Relaxed structures from a DFT study of these cases:
- bis(ethylbenzene)molybdenum adsorbed on a full inhibitor layer of acetic acid (bound by AcOH + NH2* → C2H3O2* + NH3; 4.3 per nm²) on amorphous Si3N4 with 4.3 NH2 and 4.3 NH per nm²
- the reaction [C2H3O2]* + Mo(PhEt)2 → [C2H3O2]Mo(PhEt)* + PhEt (Mo(PhEt)2 = bis(ethylbenzene)molybdenum) at a full inhibitor layer of acetic acid (bound by AcOH + NH2* → C2H3O2* + NH3; 4.3 per nm²) on amorphous Si3N4 with 4.3 NH2 and 4.3 NH per nm²
- bis(ethylbenzene)molybdenum adsorbed on a full inhibitor layer of acetic acid (bound by AcOH + NH2* → C2H3O2* + NH3; 4.3 per nm²), less one molecule per cell, on amorphous Si3N4 with 4.3 NH2 and 4.3 NH per nm²
- the reaction [C2H3O2]* + Mo(PhEt)2 → [C2H3O2]Mo(PhEt)* + PhEt (Mo(PhEt)2 = bis(ethylbenzene)molybdenum) at a full inhibitor layer of acetic acid (bound by AcOH + NH2* → C2H3O2* + NH3; 4.3 per nm²), less one molecule per cell, on amorphous Si3N4 with 4.3 NH2 and 4.3 NH per nm²
- the reaction Mo(PhEt)2 → Mo(PhEt)* + PhEt (Mo(PhEt)2 = bis(ethylbenzene)molybdenum) at a full inhibitor layer of acetic acid (bound by AcOH + NH2* → C2H3O2* + NH3; 4.3 per nm²), less one molecule per cell, on amorphous Si3N4 with 4.3 NH2 and 4.3 NH per nm²

They can include metastable forms and reference structures, such as a clean host or a free molecule. Learned potentials proposed many of the starting structures, and made any amorphous part.

A slab (C26H53MoN41O10Si31), relaxed in r2SCAN+rVV10 with the first 39 atoms held:
162
Lattice="10.7284 0 0 0.5929 10.8538 0 0 0 30" pbc="T T F"
H 2.188 4.547 6
H 5.754 2.33 6.18
H 10.494 4.261 6.169
H 3.997 7.335 6.398
H 6.981 8.052 6.417
H 3.483 2.948 6.589
H 6.258 10.457 6.727
H 5.228 4.859 6.786
Si 1.007 4.577 6.898
H 1.956 8.568 7.009
H 10.335 1.802 7.178
N 3.734 6.919 7.282
Si 5.192 1.868 7.478
N 3.711 2.662 7.536
N 8.811 6.255 7.483
H 2.967 10.382 7.474
N 5.474 0.144 7.553
H 8.732 0.884 7.606
H 11.187 8.916 7.608
N 0.959 6.191 7.706
Si 7.428 7.49 7.714
N 8.138 0.096 7.828
Si 4.791 5.75 7.882
Si 2.231 7.385 7.867
N 10.335 8.554 8.019
N 1.193 3.546 8.275
Si 10.277 6.88 8.401
N 3.258 10.443 8.433
Si 10.619 2.415 8.501
N 6.178 6.616 8.522
Si 6.697 0.455 8.707
N 6.376 2.136 8.839
Si 2.889 3.427 8.774
Si 9.291 9.658 8.783
Si 8.696 4.95 8.914
N 7.897 8.588 8.904
N 9.094 3.269 8.985
N 3.942 4.813 9.137
N 2.371 7.853 9.543
Si 2.261 0.795 9.618
N 0.538 1.146 9.578
Si 3.48 9.26 9.634
Si 7.491 3.038 9.837
N 9.801 5.957 9.789
N 7.271 4.745 9.884
N 3.083 2.265 9.992
N 4.974 8.63 10.006
Si 6.628 8.922 10.025
Si 6.416 6.201 10.211
N 7.106 10.53 10.342
N 9.648 10.51 10.311
Si 3.934 5.086 10.832
N 3.414 10.558 10.809
Si 10.521 0.257 10.905
Si 1.971 7.065 11.103
N 7.029 7.596 11.081
N 5.009 6.289 11.24
N 2.303 5.333 11.277
N 7.769 2.495 11.473
Si 10.034 5.741 11.454
Si 8.428 10.289 11.504
Si 3.67 2.457 11.607
N 4.668 3.795 11.638
Si 4.713 7.945 11.634
N 0.961 9.676 11.619
N 0.388 7.043 11.743
N 10.51 4.095 11.816
N 3.038 7.996 12.14
N 4.745 1.26 12.169
N 10.47 1.351 12.296
Si 9.42 2.751 12.273
Si 1.438 4.233 12.331
Si 4.371 10.71 12.261
Si 10.649 8.552 12.429
N 8.973 8.824 12.35
Si 6.446 1.705 12.499
N 8.732 6.015 12.523
Si 7.933 7.487 12.498
N 2.221 2.701 12.554
H 4.914 4.105 12.577
N 5.235 9.283 12.615
Si 2.139 9.36 12.848
N 7.32 0.3 12.853
Si 1.28 1.397 13.208
H 8.487 5.337 13.237
N 2.924 10.844 13.307
H 5.872 9.278 13.397
H 7.698 0.145 13.778
O 9.037 3.186 13.824
O 6.267 2.674 13.862
O 1.301 4.962 13.858
O 6.983 7.623 13.861
N 0.864 8.794 13.878
O 3.511 5.104 14.198
C 2.374 5.312 14.575
H 0.934 8.133 14.637
O 0.846 1.859 14.735
O 6.879 5.525 14.66
C 6.498 6.668 14.693
C 5.724 2.126 14.975
H 4.646 7.628 15.017
O 5.477 0.941 15.055
C 8.906 2.647 15.055
H 9.154 9.181 15.175
O 8.638 1.487 15.254
C 5.468 7.223 15.614
H 4.702 3.831 15.681
H 3.431 0.973 15.805
H 9.628 6.799 15.783
C 1.6 2.042 15.856
H 8.501 4.552 15.884
C 2.053 5.987 15.874
H 2.553 6.957 15.901
C 5.447 3.121 16.049
H 0.985 6.106 16.035
H 2.62 10.8 15.985
C 9.119 3.682 16.107
H 10.168 3.988 16.073
C 8.738 8.759 16.082
H 5.906 8.045 16.182
C 2.452 0.898 16.286
H 6.339 3.709 16.258
H 5.1 6.446 16.277
C 9.025 7.417 16.441
O 1.523 3.083 16.459
H 7.702 10.578 16.642
H 2.464 5.381 16.681
H 1.684 9.025 16.814
H 5.089 2.61 16.939
C 7.917 9.552 16.922
H 10.543 0.315 17.033
H 8.891 3.28 17.09
H 2.586 0.948 17.364
H 4.859 9.896 17.518
C 8.526 6.886 17.656
C 1.139 9.238 17.726
H 8.767 5.869 17.946
C 11.164 10.463 17.857
Mo 9.679 8.802 18.129
C 7.4 9.029 18.137
H 8.621 1.435 18.231
C 7.723 7.693 18.503
H 1.611 7.328 18.65
C 5.007 9.62 18.565
H 4.731 8.569 18.678
H 10.836 2.486 18.772
C 1.093 8.274 18.762
H 6.123 0.054 18.866
C 6.464 9.849 18.976
C 10.427 10.749 19.038
C 9.121 1.211 19.178
H 4.32 10.213 19.173
H 7.341 7.289 19.434
C 10.076 2.348 19.546
H 9.539 3.292 19.66
H 8.34 1.115 19.937
C 11.072 8.539 19.932
H 6.6 9.594 20.032
C 10.393 9.777 20.07
H 10.589 2.136 20.486
H 11.02 7.799 20.723
H 9.812 9.975 20.964

A slab (C26H53MoN41O10Si31), relaxed in r2SCAN+rVV10 with the first 39 atoms held:
162
Lattice="10.7284 0 0 0.5929 10.8538 0 0 0 30" pbc="T T F"
H 2.188 4.547 6
H 5.754 2.33 6.18
H 10.494 4.261 6.169
H 3.997 7.335 6.398
H 6.981 8.052 6.417
H 3.483 2.948 6.589
H 6.258 10.457 6.727
H 5.228 4.859 6.786
Si 1.007 4.577 6.898
H 1.956 8.568 7.009
H 10.335 1.802 7.178
N 3.734 6.919 7.282
Si 5.192 1.868 7.478
N 3.711 2.662 7.536
N 8.811 6.255 7.483
H 2.967 10.382 7.474
N 5.474 0.144 7.553
H 8.732 0.884 7.606
H 11.187 8.916 7.608
N 0.959 6.191 7.706
Si 7.428 7.49 7.714
N 8.138 0.096 7.828
Si 4.791 5.75 7.882
Si 2.231 7.385 7.867
N 10.335 8.554 8.019
N 1.193 3.546 8.275
Si 10.277 6.88 8.401
N 3.258 10.443 8.433
Si 10.619 2.415 8.501
N 6.178 6.616 8.522
Si 6.697 0.455 8.707
N 6.376 2.136 8.839
Si 2.889 3.427 8.774
Si 9.291 9.658 8.783
Si 8.696 4.95 8.914
N 7.897 8.588 8.904
N 9.094 3.269 8.985
N 3.942 4.813 9.137
N 2.371 7.853 9.543
Si 2.264 0.796 9.617
N 0.542 1.148 9.573
Si 3.479 9.259 9.635
Si 7.489 3.038 9.838
N 9.797 5.963 9.789
N 7.273 4.747 9.889
N 3.082 2.268 9.994
N 4.977 8.632 9.996
Si 6.627 8.927 10.021
Si 6.413 6.203 10.214
N 7.109 10.531 10.342
N 9.651 10.52 10.304
Si 3.932 5.084 10.834
N 3.415 10.559 10.807
Si 10.526 0.259 10.898
Si 1.981 7.065 11.103
N 7.005 7.609 11.104
N 5.004 6.289 11.231
N 2.304 5.331 11.286
N 7.763 2.489 11.473
Si 10.038 5.744 11.452
Si 8.437 10.292 11.497
Si 3.666 2.457 11.611
Si 4.73 7.948 11.63
N 0.968 9.678 11.606
N 4.662 3.798 11.653
N 0.396 7.042 11.742
N 10.505 4.092 11.798
N 3.051 8.006 12.127
N 4.745 1.254 12.155
N 10.466 1.352 12.287
Si 9.419 2.752 12.262
Si 1.43 4.23 12.334
N 8.991 8.826 12.329
Si 4.366 10.71 12.263
Si 10.664 8.553 12.423
Si 6.441 1.693 12.497
N 8.739 6.025 12.526
Si 7.948 7.5 12.501
N 2.217 2.7 12.56
H 4.919 4.115 12.587
N 5.214 9.279 12.645
Si 2.149 9.362 12.834
N 7.302 0.279 12.855
Si 1.276 1.395 13.21
H 8.462 5.319 13.197
H 6.006 9.364 13.264
N 2.921 10.849 13.301
H 7.734 0.163 13.765
O 9.018 3.205 13.806
O 6.248 2.639 13.878
O 1.242 4.921 13.863
O 7.072 7.706 13.913
N 0.882 8.796 13.865
O 3.425 5.184 14.309
O 6.557 5.579 14.405
C 2.266 5.292 14.648
C 6.405 6.758 14.616
H 0.96 8.14 14.627
O 0.803 1.847 14.725
O 5.343 0.919 15.011
C 5.623 2.097 14.951
C 8.845 2.655 15.026
O 8.672 1.475 15.21
H 4.829 8.053 15.19
H 9.046 8.57 15.316
H 3.167 0.769 15.713
H 5.39 4.101 15.682
C 5.527 7.356 15.661
H 7.983 4.353 15.907
H 0.858 6.336 15.905
C 1.323 1.827 15.976
C 5.332 3.078 16.04
H 9.746 4.322 15.98
C 1.807 5.804 15.978
H 2.382 10.604 16.039
C 8.849 3.71 16.079
H 4.987 6.571 16.182
C 2.25 0.702 16.303
C 9.423 8.277 16.288
H 2.572 6.431 16.429
H 6.152 7.929 16.353
H 10.827 9.921 16.394
H 4.35 2.858 16.46
H 8.114 6.552 16.498
H 1.629 4.936 16.621
O 0.997 2.682 16.761
H 6.062 2.919 16.838
C 10.447 9.043 16.905
H 6.161 10.124 16.932
C 8.889 7.148 16.961
H 8.811 3.265 17.069
H 7.447 0.863 17.195
H 2.49 0.736 17.363
H 2.88 8.807 17.466
C 6.734 10.115 17.852
C 7.193 0.194 18.011
C 9.363 6.795 18.246
C 10.936 8.697 18.193
Mo 8.677 8.978 18.311
H 9.535 1.422 18.414
C 2.694 8.864 18.542
H 1.289 10.508 18.471
H 5.677 8.437 18.743
H 8.945 5.938 18.763
C 1.321 9.476 18.83
C 10.377 7.571 18.859
H 2.757 7.849 18.944
C 6.464 9.172 18.873
H 3.491 9.459 18.99
C 7.965 0.223 19.205
H 7.707 2.971 19.228
C 9.039 1.259 19.377
C 8.479 2.584 19.898
H 10.734 7.311 19.851
H 1.161 9.514 19.912
H 9.266 3.336 19.98
H 9.801 0.885 20.065
C 7.23 9.182 20.065
C 8.258 10.144 20.23
H 7.029 8.461 20.848
H 8.023 2.456 20.882
H 8.852 10.146 21.139

A slab (C26H53MoN41O10Si31), relaxed in r2SCAN+rVV10 with the first 39 atoms held:
162
Lattice="10.7284 0 0 0.5929 10.8538 0 0 0 30" pbc="T T F"
H 2.188 4.547 6
H 5.754 2.33 6.18
H 10.494 4.261 6.169
H 3.997 7.335 6.398
H 6.981 8.052 6.417
H 3.483 2.948 6.589
H 6.258 10.457 6.727
H 5.228 4.859 6.786
Si 1.007 4.577 6.898
H 1.956 8.568 7.009
H 10.335 1.802 7.178
N 3.734 6.919 7.282
Si 5.192 1.868 7.478
N 3.711 2.662 7.536
N 8.811 6.255 7.483
H 2.967 10.382 7.474
N 5.474 0.144 7.553
H 8.732 0.884 7.606
H 11.187 8.916 7.608
N 0.959 6.191 7.706
Si 7.428 7.49 7.714
N 8.138 0.096 7.828
Si 4.791 5.75 7.882
Si 2.231 7.385 7.867
N 10.335 8.554 8.019
N 1.193 3.546 8.275
Si 10.277 6.88 8.401
N 3.258 10.443 8.433
Si 10.619 2.415 8.501
N 6.178 6.616 8.522
Si 6.697 0.455 8.707
N 6.376 2.136 8.839
Si 2.889 3.427 8.774
Si 9.291 9.658 8.783
Si 8.696 4.95 8.914
N 7.897 8.588 8.904
N 9.094 3.269 8.985
N 3.942 4.813 9.137
N 2.371 7.853 9.543
Si 2.262 0.794 9.617
N 0.539 1.146 9.576
Si 3.48 9.259 9.635
Si 7.49 3.038 9.838
N 9.798 5.961 9.789
N 7.271 4.746 9.885
N 3.081 2.265 9.991
N 4.975 8.629 10.003
Si 6.627 8.924 10.023
Si 6.415 6.202 10.213
N 7.107 10.53 10.342
N 9.648 10.513 10.309
Si 3.934 5.086 10.832
N 3.413 10.558 10.808
Si 10.521 0.259 10.903
Si 1.976 7.066 11.103
N 7.017 7.603 11.094
N 5.009 6.287 11.239
N 2.303 5.333 11.278
N 7.768 2.494 11.474
Si 10.038 5.743 11.452
Si 8.43 10.29 11.503
Si 3.668 2.455 11.605
N 4.663 3.796 11.643
Si 4.722 7.945 11.636
N 0.963 9.681 11.619
N 0.391 7.045 11.742
N 10.511 4.096 11.807
N 3.044 8.002 12.134
N 4.746 1.255 12.153
N 10.465 1.354 12.293
Si 9.42 2.756 12.266
Si 1.438 4.232 12.331
N 8.981 8.825 12.344
Si 4.369 10.71 12.262
Si 10.655 8.554 12.43
Si 6.441 1.701 12.498
N 8.73 6.013 12.517
Si 7.942 7.49 12.499
N 2.219 2.699 12.554
H 4.907 4.106 12.582
N 5.22 9.279 12.636
Si 2.144 9.36 12.845
N 7.303 0.287 12.856
Si 1.278 1.395 13.205
H 8.505 5.342 13.244
H 5.962 9.33 13.317
N 2.924 10.846 13.304
H 7.73 0.17 13.768
O 9.044 3.196 13.818
O 6.259 2.661 13.866
O 1.288 4.955 13.854
O 7.03 7.652 13.891
N 0.873 8.789 13.876
O 3.488 5.176 14.226
C 2.34 5.35 14.582
H 0.956 8.107 14.616
O 0.846 1.823 14.739
O 6.889 5.554 14.688
C 6.537 6.707 14.73
O 5.337 0.955 15.006
C 5.657 2.123 14.957
C 8.935 2.643 15.044
O 8.636 1.489 15.23
H 4.866 7.937 15.207
H 8.895 8.117 15.558
H 4.773 3.903 15.673
C 5.582 7.289 15.715
H 3.167 0.503 15.828
C 1.613 1.931 15.863
H 8.646 4.554 15.906
C 1.963 6.031 15.862
H 0.891 6.202 15.947
H 2.509 6.973 15.94
C 5.427 3.112 16.047
H 10.28 3.914 16.05
C 9.221 3.651 16.105
H 5.073 6.492 16.25
H 2.174 10.662 16.15
H 6.368 3.593 16.315
C 2.224 0.662 16.359
O 1.731 2.998 16.407
H 6.16 7.904 16.414
H 10.655 9.631 16.438
C 9.248 7.988 16.575
H 2.281 5.394 16.689
H 6.084 10.12 16.831
H 4.983 2.613 16.904
H 7.914 6.331 17.046
H 8.995 3.251 17.09
C 10.26 8.847 17.076
H 7.366 0.851 17.152
H 2.435 0.757 17.421
C 8.693 6.986 17.414
H 2.678 8.815 17.652
C 6.593 10.146 17.786
C 7.053 0.217 17.974
C 10.725 8.717 18.413
H 1.053 10.565 18.448
H 9.385 1.421 18.487
Mo 8.465 8.999 18.456
C 9.147 6.847 18.748
H 5.435 8.538 18.684
C 2.481 8.964 18.717
C 6.228 9.262 18.833
C 1.101 9.588 18.935
H 7.537 3.044 19.05
H 3.271 9.601 19.118
C 7.74 0.292 19.217
C 10.155 7.711 19.242
H 2.547 7.988 19.205
C 8.813 1.324 19.416
H 8.713 6.09 19.392
C 8.235 2.685 19.811
H 9.026 3.429 19.926
H 0.946 9.762 20.005
C 6.904 9.326 20.077
H 9.513 0.981 20.183
H 10.489 7.621 20.271
C 7.94 10.275 20.267
H 7.688 2.617 20.753
H 6.633 8.65 20.879
H 8.473 10.309 21.212

A slab (C10H33N41O10Si31), relaxed in r2SCAN+rVV10 with the first 39 atoms held:
125
Lattice="10.7284 0 0 0.5929 10.8538 0 0 0 25" pbc="T T F"
H 2.188 4.547 6
H 5.754 2.33 6.18
H 10.494 4.261 6.169
H 3.997 7.335 6.398
H 6.981 8.052 6.418
H 3.483 2.948 6.589
H 6.258 10.457 6.727
H 5.228 4.859 6.786
Si 1.007 4.577 6.898
H 1.956 8.568 7.009
H 10.335 1.802 7.179
N 3.734 6.919 7.282
Si 5.192 1.868 7.478
N 3.711 2.662 7.536
N 8.811 6.255 7.483
H 2.967 10.382 7.474
N 5.474 0.144 7.553
H 8.732 0.884 7.606
H 11.187 8.916 7.608
N 0.959 6.191 7.706
Si 7.428 7.49 7.714
N 8.138 0.096 7.828
Si 4.791 5.75 7.882
Si 2.231 7.385 7.867
N 10.335 8.554 8.019
N 1.193 3.546 8.275
Si 10.277 6.88 8.401
N 3.258 10.443 8.433
Si 10.619 2.415 8.501
N 6.178 6.616 8.522
Si 6.697 0.455 8.707
N 6.376 2.136 8.839
Si 2.889 3.427 8.774
Si 9.291 9.658 8.783
Si 8.696 4.95 8.914
N 7.897 8.588 8.904
N 9.094 3.269 8.985
N 3.942 4.813 9.137
N 2.371 7.853 9.543
Si 2.262 0.793 9.617
N 0.539 1.148 9.575
Si 3.48 9.26 9.637
Si 7.491 3.038 9.842
N 9.795 5.962 9.791
N 7.271 4.747 9.885
N 3.081 2.264 9.988
N 4.976 8.628 10.001
Si 6.626 8.925 10.022
Si 6.414 6.202 10.215
N 7.103 10.531 10.34
N 9.646 10.524 10.306
Si 3.934 5.084 10.831
N 3.411 10.558 10.809
Si 10.519 0.265 10.901
Si 1.979 7.065 11.101
N 7.009 7.608 11.104
N 5.008 6.285 11.24
N 2.302 5.331 11.272
N 7.768 2.5 11.483
Si 10.035 5.746 11.454
Si 8.427 10.297 11.499
Si 3.668 2.452 11.601
N 4.664 3.791 11.637
Si 4.73 7.945 11.637
N 0.965 9.686 11.614
N 0.395 7.043 11.744
N 10.509 4.102 11.823
N 4.745 1.253 12.15
N 3.047 8.003 12.13
N 10.463 1.358 12.29
Si 9.417 2.76 12.278
Si 1.442 4.231 12.328
N 8.989 8.83 12.324
Si 4.367 10.709 12.265
Si 10.66 8.557 12.42
Si 6.435 1.703 12.505
N 2.219 2.698 12.549
N 8.719 6.011 12.515
Si 7.951 7.5 12.501
H 4.905 4.1 12.577
N 5.213 9.277 12.647
Si 2.146 9.361 12.84
N 7.283 0.278 12.858
Si 1.277 1.395 13.202
H 8.569 5.386 13.301
H 5.997 9.356 13.276
N 2.922 10.847 13.305
H 7.768 0.216 13.75
O 9.058 3.179 13.846
O 6.257 2.67 13.865
O 1.321 4.95 13.859
O 7.062 7.685 13.899
N 0.876 8.783 13.871
O 3.529 5.213 14.166
C 2.388 5.346 14.561
H 0.977 8.073 14.581
O 0.845 1.806 14.737
C 6.673 6.813 14.857
O 5.248 1.02 15.029
C 5.611 2.171 14.959
C 8.949 2.558 15.043
O 7.141 5.708 14.966
H 4.752 7.647 15.11
O 8.633 1.401 15.17
H 4.886 4.055 15.596
C 5.618 7.407 15.732
H 2.822 0.137 15.896
C 1.6 1.842 15.874
C 2.04 5.975 15.876
C 5.413 3.198 16.019
H 0.966 6.107 15.995
H 2.56 6.929 15.969
H 10.295 3.817 16.071
H 8.625 4.377 16.083
C 9.257 3.492 16.166
H 5.979 8.346 16.156
H 1.727 10.65 16.279
C 1.947 0.504 16.439
O 1.904 2.898 16.363
H 6.382 3.567 16.357
H 5.336 6.707 16.513
H 2.402 5.316 16.666
H 4.85 2.768 16.843
H 9.107 2.992 17.119
H 2.194 0.606 17.493

A slab (C10H33N41O10Si31), relaxed in r2SCAN+rVV10 with the first 39 atoms held:
125
Lattice="10.7284 0 0 0.5929 10.8538 0 0 0 25" pbc="T T F"
H 2.188 4.547 6
H 5.754 2.33 6.18
H 10.494 4.261 6.169
H 3.997 7.335 6.398
H 6.981 8.052 6.418
H 3.483 2.948 6.589
H 6.258 10.457 6.727
H 5.228 4.859 6.786
Si 1.007 4.577 6.898
H 1.956 8.568 7.009
H 10.335 1.802 7.179
N 3.734 6.919 7.282
Si 5.192 1.868 7.478
N 3.711 2.662 7.536
N 8.811 6.255 7.483
H 2.967 10.382 7.474
N 5.474 0.144 7.553
H 8.732 0.884 7.606
H 11.187 8.916 7.608
N 0.959 6.191 7.706
Si 7.428 7.49 7.714
N 8.138 0.096 7.828
Si 4.791 5.75 7.882
Si 2.231 7.385 7.867
N 10.335 8.554 8.019
N 1.193 3.546 8.275
Si 10.277 6.88 8.401
N 3.258 10.443 8.433
Si 10.619 2.415 8.501
N 6.178 6.616 8.522
Si 6.697 0.455 8.707
N 6.376 2.136 8.839
Si 2.889 3.427 8.774
Si 9.291 9.658 8.783
Si 8.696 4.95 8.914
N 7.897 8.588 8.904
N 9.094 3.269 8.985
N 3.942 4.813 9.137
N 2.371 7.853 9.543
Si 2.262 0.793 9.617
N 0.54 1.148 9.575
Si 3.481 9.259 9.636
Si 7.491 3.038 9.842
N 9.795 5.963 9.791
N 7.271 4.747 9.885
N 3.081 2.264 9.989
N 4.976 8.627 10.001
Si 6.627 8.924 10.023
Si 6.415 6.202 10.215
N 7.104 10.53 10.34
N 9.646 10.523 10.307
Si 3.933 5.085 10.831
N 3.413 10.557 10.808
Si 10.519 0.265 10.902
Si 1.978 7.065 11.101
N 7.012 7.607 11.102
N 5.009 6.285 11.24
N 2.302 5.331 11.273
N 7.768 2.5 11.483
Si 10.034 5.746 11.455
Si 8.428 10.297 11.5
Si 3.668 2.452 11.601
N 4.663 3.793 11.639
Si 4.728 7.945 11.636
N 0.966 9.686 11.614
N 0.394 7.043 11.745
N 10.508 4.101 11.821
N 4.747 1.255 12.149
N 3.046 8.002 12.13
N 10.464 1.358 12.291
Si 9.417 2.76 12.278
Si 1.44 4.23 12.328
N 8.99 8.83 12.326
Si 4.37 10.71 12.263
Si 10.66 8.557 12.422
Si 6.437 1.703 12.504
N 2.219 2.698 12.55
N 8.719 6.01 12.517
Si 7.951 7.5 12.502
H 4.908 4.102 12.577
N 5.216 9.278 12.641
Si 2.148 9.362 12.838
N 7.285 0.279 12.858
Si 1.279 1.394 13.203
H 8.574 5.388 13.305
H 5.981 9.343 13.295
N 2.925 10.847 13.303
H 7.768 0.216 13.751
O 9.057 3.179 13.846
O 6.256 2.671 13.864
O 1.31 4.943 13.859
O 7.06 7.688 13.898
N 0.879 8.784 13.871
O 3.511 5.244 14.181
C 2.365 5.357 14.568
H 0.986 8.075 14.582
O 0.848 1.809 14.738
C 6.675 6.823 14.865
O 5.246 1.02 15.027
C 5.605 2.172 14.957
C 8.949 2.558 15.043
O 7.148 5.721 14.983
H 4.726 7.578 15.113
O 8.635 1.4 15.169
H 4.913 4.077 15.582
C 5.614 7.419 15.731
H 2.865 0.146 15.904
C 1.573 1.8 15.894
C 1.99 5.956 15.889
H 0.936 6.225 15.928
C 5.398 3.201 16.014
H 10.285 3.833 16.064
H 8.606 4.368 16.091
H 2.624 6.816 16.1
H 5.935 8.395 16.096
C 9.252 3.493 16.166
H 1.766 10.568 16.158
C 1.941 0.446 16.406
O 1.839 2.836 16.444
H 6.367 3.535 16.388
H 5.376 6.749 16.552
H 2.174 5.197 16.652
H 4.799 2.781 16.817
H 9.118 2.988 17.119
H 2.119 0.501 17.477

A slab (C10H33N41O10Si31), relaxed in r2SCAN+rVV10 with the first 39 atoms held:
125
Lattice="10.7284 0 0 0.5929 10.8538 0 0 0 25" pbc="T T F"
H 2.188 4.547 6
H 5.754 2.33 6.18
H 10.494 4.261 6.169
H 3.997 7.335 6.398
H 6.981 8.052 6.418
H 3.483 2.948 6.589
H 6.258 10.457 6.727
H 5.228 4.859 6.786
Si 1.007 4.577 6.898
H 1.956 8.568 7.009
H 10.335 1.802 7.179
N 3.734 6.919 7.282
Si 5.192 1.868 7.478
N 3.711 2.662 7.536
N 8.811 6.255 7.483
H 2.967 10.382 7.474
N 5.474 0.144 7.553
H 8.732 0.884 7.606
H 11.187 8.916 7.608
N 0.959 6.191 7.706
Si 7.428 7.49 7.714
N 8.138 0.096 7.828
Si 4.791 5.75 7.882
Si 2.231 7.385 7.867
N 10.335 8.554 8.019
N 1.193 3.546 8.275
Si 10.277 6.88 8.401
N 3.258 10.443 8.433
Si 10.619 2.415 8.501
N 6.178 6.616 8.522
Si 6.697 0.455 8.707
N 6.376 2.136 8.839
Si 2.889 3.427 8.774
Si 9.291 9.658 8.783
Si 8.696 4.95 8.914
N 7.897 8.588 8.904
N 9.094 3.269 8.985
N 3.942 4.813 9.137
N 2.371 7.853 9.543
Si 2.262 0.793 9.617
N 0.54 1.148 9.576
Si 3.482 9.259 9.635
Si 7.491 3.037 9.841
N 9.795 5.963 9.791
N 7.271 4.746 9.884
N 3.083 2.263 9.987
N 4.976 8.626 10.004
Si 6.628 8.923 10.024
Si 6.416 6.201 10.214
N 7.104 10.53 10.341
N 9.645 10.521 10.308
Si 3.933 5.086 10.831
N 3.415 10.557 10.808
Si 10.518 0.264 10.901
Si 1.975 7.065 11.101
N 7.02 7.603 11.097
N 5.01 6.286 11.24
N 2.3 5.332 11.271
N 7.768 2.5 11.481
Si 10.032 5.746 11.454
Si 8.426 10.298 11.503
Si 3.667 2.452 11.601
N 4.661 3.794 11.637
Si 4.722 7.944 11.636
N 0.964 9.686 11.617
N 0.391 7.044 11.745
N 10.507 4.102 11.821
N 3.043 8 12.133
N 4.745 1.257 12.155
N 10.461 1.357 12.29
Si 9.415 2.761 12.279
Si 1.439 4.23 12.324
N 8.986 8.832 12.333
Si 4.37 10.71 12.263
Si 10.658 8.558 12.424
Si 6.436 1.708 12.505
N 2.214 2.696 12.542
N 8.715 6.008 12.516
Si 7.949 7.498 12.5
H 4.903 4.101 12.577
N 5.22 9.278 12.633
Si 2.146 9.361 12.84
N 7.287 0.285 12.859
Si 1.276 1.392 13.197
H 8.599 5.402 13.322
H 5.954 9.323 13.323
N 2.927 10.846 13.305
H 7.75 0.202 13.758
O 9.066 3.179 13.849
O 6.265 2.685 13.858
O 1.318 4.944 13.857
O 7.043 7.674 13.891
N 0.877 8.785 13.873
O 3.525 5.212 14.169
C 2.383 5.341 14.562
H 0.982 8.077 14.585
O 0.845 1.786 14.737
C 6.719 6.825 14.891
O 5.28 1.041 15.049
C 5.651 2.188 14.972
C 8.969 2.568 15.053
O 7.274 5.767 15.057
H 4.757 7.574 15.104
O 8.608 1.427 15.195
H 4.86 4.024 15.648
C 5.623 7.381 15.74
C 1.628 1.809 15.855
C 2.026 5.962 15.878
H 2.822 0.095 15.991
C 5.491 3.22 16.034
H 10.384 3.807 16.013
H 0.959 6.154 15.965
H 2.599 6.88 16.015
H 8.727 4.388 16.115
C 9.349 3.494 16.162
H 5.938 8.339 16.159
H 1.694 10.62 16.23
O 2.012 2.855 16.307
H 6.456 3.668 16.268
C 1.903 0.468 16.452
H 5.364 6.679 16.527
H 2.318 5.262 16.662
H 5.037 2.771 16.913
H 9.239 2.993 17.12
H 2.067 0.573 17.522
